Relaxed structures: SnO on PtSe2

In the stack, the two sheets are strained by up to about 3% to share a cell.

The stack (O20Pt12Se24Sn20), relaxed in r2SCAN+rVV10:
76
Lattice="7.4479 0 0 0 18.9816 0 0 0 22.7326" pbc="T T F"
Se 3.723 2.125 7
Se 7.447 2.125 7
Se 1.863 5.284 7.003
Se 5.587 5.284 7.003
Se 3.723 8.451 6.999
Se 7.447 8.451 6.999
Se 1.864 11.612 6.999
Se 5.588 11.612 6.999
Se 3.722 14.777 6.995
Se 7.446 14.777 6.995
Se 1.864 17.941 6.998
Se 5.588 17.941 6.998
Pt 0.001 0.001 8.326
Pt 3.725 0.001 8.326
Pt 1.862 3.162 8.332
Pt 5.586 3.162 8.332
Pt 0.001 6.327 8.333
Pt 3.725 6.327 8.333
Pt 1.862 9.49 8.329
Pt 5.586 9.49 8.329
Pt 0.001 12.657 8.324
Pt 3.725 12.657 8.324
Pt 1.861 15.816 8.32
Pt 5.585 15.816 8.32
Se 3.721 10.54 9.649
Se 7.445 10.54 9.649
Se 3.72 16.856 9.642
Se 7.444 16.856 9.642
Se 1.865 1.035 9.659
Se 5.589 1.035 9.659
Se 3.722 4.206 9.659
Se 7.446 4.206 9.659
Se 1.864 7.367 9.664
Se 5.588 7.367 9.664
Se 1.866 13.696 9.655
Se 5.59 13.696 9.655
Sn 0.308 2.07 13.365
Sn 4.032 2.07 13.365
Sn 0.308 5.868 13.364
Sn 4.032 5.868 13.364
Sn 0.312 9.652 13.373
Sn 4.036 9.652 13.373
Sn 0.306 13.455 13.367
Sn 4.03 13.455 13.367
Sn 0.313 17.258 13.378
Sn 4.037 17.258 13.378
O 0.31 0.173 14.535
O 4.034 0.173 14.535
O 0.311 3.967 14.529
O 4.035 3.967 14.529
O 0.31 7.761 14.536
O 4.034 7.761 14.536
O 0.31 11.558 14.531
O 4.034 11.558 14.531
O 0.31 15.355 14.532
O 4.034 15.355 14.532
O 2.171 2.067 14.565
O 5.895 2.067 14.565
O 2.172 5.865 14.565
O 5.896 5.865 14.565
O 2.173 9.662 14.569
O 5.897 9.662 14.569
O 2.17 13.458 14.565
O 5.894 13.458 14.565
O 2.174 17.253 14.571
O 5.898 17.253 14.571
Sn 2.172 0.17 15.732
Sn 5.896 0.17 15.732
Sn 2.171 3.967 15.729
Sn 5.895 3.967 15.729
Sn 2.171 7.763 15.732
Sn 5.895 7.763 15.732
Sn 2.171 11.56 15.731
Sn 5.895 11.56 15.731
Sn 2.171 15.353 15.732
Sn 5.895 15.353 15.732
